Relaxed surfaces of La2NBr (P63/mmc)

Miller indices refer to the conventional cell with roughly a = 3.8 Å, c = 15.1 Å. A slab's termination, or an adsorbate's site, needn't be the most stable one. Unless it was free, the lattice is the bulk crystal's, which may come from another functional.

A (0001) slab with La2N beyond the crystal's formula (2 Br, 6 La and 3 N atoms), relaxed in r2SCAN:
11
Lattice="3.7951 0 0 -1.8976 3.2867 0 0 0 33.357" pbc="T T F"
La 1.898 1.096 7.825
N 0 0 9.166
La 0 2.191 10.535
Br 1.898 1.096 12.929
La 0 2.191 15.326
N 0 0 16.679
La 1.898 1.096 18.031
Br 0 2.191 20.428
La 1.898 1.096 22.822
N 0 0 24.191
La 0 2.191 25.532

A (0001) slab with Br beyond the crystal's formula (3 Br, 4 La and 2 N atoms), relaxed in r2SCAN:
9
Lattice="3.7951 0 0 -1.8976 3.2867 0 0 0 30.6459" pbc="T T F"
Br 0 2.191 8.051
La 1.898 1.096 10.145
N 0 0 11.566
La 0 2.191 12.924
Br 1.898 1.096 15.323
La 0 2.191 17.722
N 0 0 19.08
La 1.898 1.096 20.501
Br 0 2.191 22.595

A (0001) slab (4 Br, 8 La and 4 N atoms), relaxed in r2SCAN:
16
Lattice="3.7951 0 0 0 6.5733 0 0 0 30.6459" pbc="T T F"
Br 1.898 5.496 8.001
La 1.898 1.071 10.232
La 0 4.395 10.203
N 1.898 3.288 11.534
N 0 6.567 11.506
La 0 2.197 12.928
La 1.898 5.472 12.936
Br 1.898 1.095 15.326
Br 0 4.382 15.32
La 0 2.185 17.709
La 1.898 5.484 17.718
N 0 0.001 19.112
N 1.898 3.28 19.14
La 1.898 1.108 20.443
La 0 4.357 20.414
Br 0 2.209 22.645
